Relaxed crystal structures

CaCuIn2 (Cmcm), relaxed in r2SCAN+rVV10:
{"group": "Cmcm", "cell": {"a": 4.399, "b": 10.706, "c": 7.389}, "sites": [["Ca", "4c", 0, 0.433, 0.25], ["Cu", "4c", 0, 0.7156, 0.25], ["In", "8f", 0, 0.1438, 0.0514]]}

Li2CaIn (Fm-3m), relaxed in r2SCAN+rVV10:
{"group": "Fm-3m", "cell": {"a": 7.039}, "sites": [["Ca", "4a", 0, 0, 0], ["In", "4b", 0.5, 0.5, 0.5], ["Li", "8c", 0.25, 0.25, 0.25]]}

Li2CaSn (Fm-3m), relaxed in r2SCAN+rVV10:
{"group": "Fm-3m", "cell": {"a": 6.894}, "sites": [["Ca", "4a", 0, 0, 0], ["Sn", "4b", 0.5, 0.5, 0.5], ["Li", "8c", 0.25, 0.25, 0.25]]}

Li2CaHg (Fm-3m), relaxed in r2SCAN+rVV10:
{"group": "Fm-3m", "cell": {"a": 6.94}, "sites": [["Ca", "4a", 0, 0, 0], ["Hg", "4b", 0.5, 0.5, 0.5], ["Li", "8c", 0.25, 0.25, 0.25]]}

Na2CaHg (P4mm), relaxed in r2SCAN+rVV10:
{"group": "P4mm", "cell": {"a": 3.757, "c": 17.836}, "sites": [["Ca", "1a", 0, 0, 0], ["Hg", "1b", 0.5, 0.5, 0.0967], ["Ca", "1a", 0, 0, 0.2038], ["Hg", "1b", 0.5, 0.5, 0.3039], ["Na", "1a", 0, 0, 0.4021], ["Na", "1b", 0.5, 0.5, 0.5443], ["Na", "1a", 0, 0, 0.6916], ["Na", "1b", 0.5, 0.5, 0.8401]]}

Na2CaHg (P4mm), relaxed in r2SCAN+rVV10:
{"group": "P4mm", "cell": {"a": 3.748, "c": 26.854}, "sites": [["Ca", "1a", 0, 0, 0], ["Hg", "1b", 0.5, 0.5, 0.0649], ["Ca", "1a", 0, 0, 0.1355], ["Hg", "1b", 0.5, 0.5, 0.2043], ["Ca", "1a", 0, 0, 0.2736], ["Hg", "1b", 0.5, 0.5, 0.341], ["Na", "1a", 0, 0, 0.4062], ["Na", "1b", 0.5, 0.5, 0.5007], ["Na", "1a", 0, 0, 0.5985], ["Na", "1b", 0.5, 0.5, 0.6971], ["Na", "1a", 0, 0, 0.7954], ["Na", "1b", 0.5, 0.5, 0.8934]]}

K2CaHg (Pbcm), relaxed in r2SCAN+rVV10:
{"group": "Pbcm", "cell": {"a": 20.923, "b": 4.734, "c": 8.194}, "sites": [["Ca", "4c", 0.0715, 0.25, 0], ["Hg", "4d", 0.05, 0.7494, 0.25], ["K", "4d", 0.2179, -0.1752, 0.25], ["K", "4d", 0.4071, 0.4556, 0.25]]}

Na2CaTl (P4mm), relaxed in r2SCAN+rVV10:
{"group": "P4mm", "cell": {"a": 3.844, "c": 17.703}, "sites": [["Ca", "1a", 0, 0, 0], ["Tl", "1b", 0.5, 0.5, 0.1014], ["Ca", "1a", 0, 0, 0.2111], ["Tl", "1b", 0.5, 0.5, 0.3192], ["Na", "1a", 0, 0, 0.4188], ["Na", "1b", 0.5, 0.5, 0.5563], ["Na", "1a", 0, 0, 0.7001], ["Na", "1b", 0.5, 0.5, 0.8427]]}

Na2CaHg (P4mm), relaxed in r2SCAN:
{"group": "P4mm", "cell": {"a": 3.776, "c": 26.933}, "sites": [["Ca", "1a", 0, 0, 0], ["Hg", "1b", 0.5, 0.5, 0.0644], ["Ca", "1a", 0, 0, 0.1355], ["Hg", "1b", 0.5, 0.5, 0.2044], ["Ca", "1a", 0, 0, 0.274], ["Hg", "1b", 0.5, 0.5, 0.3416], ["Na", "1a", 0, 0, 0.4068], ["Na", "1b", 0.5, 0.5, 0.5018], ["Na", "1a", 0, 0, 0.5994], ["Na", "1b", 0.5, 0.5, 0.6977], ["Na", "1a", 0, 0, 0.7957], ["Na", "1b", 0.5, 0.5, 0.8935]]}

Na2CaHg (Pmmn), relaxed in r2SCAN+rVV10:
{"group": "Pmmn", "origin": 2, "cell": {"a": 5.17, "b": 6.353, "c": 7.123}, "sites": [["Hg", "2a", 0.25, 0.25, 0.1981], ["Ca", "2b", 0.25, 0.75, 0.07], ["Na", "4e", 0.25, 0.5009, 0.6235]]}

Na2CaHg (P4mm), relaxed in r2SCAN+rVV10:
{"group": "P4mm", "cell": {"a": 3.727, "c": 36.432}, "sites": [["Ca", "1a", 0, 0, 0], ["Hg", "1b", 0.5, 0.5, 0.0482], ["Ca", "1a", 0, 0, 0.1007], ["Hg", "1b", 0.5, 0.5, 0.1519], ["Ca", "1a", 0, 0, 0.2029], ["Hg", "1b", 0.5, 0.5, 0.2541], ["Ca", "1a", 0, 0, 0.3055], ["Hg", "1b", 0.5, 0.5, 0.3557], ["Na", "1a", 0, 0, 0.4042], ["Na", "1b", 0.5, 0.5, 0.4753], ["Na", "1a", 0, 0, 0.5489], ["Na", "1b", 0.5, 0.5, 0.6231], ["Na", "1a", 0, 0, 0.6976], ["Na", "1b", 0.5, 0.5, 0.7721], ["Na", "1a", 0, 0, 0.8464], ["Na", "1b", 0.5, 0.5, 0.9206]]}
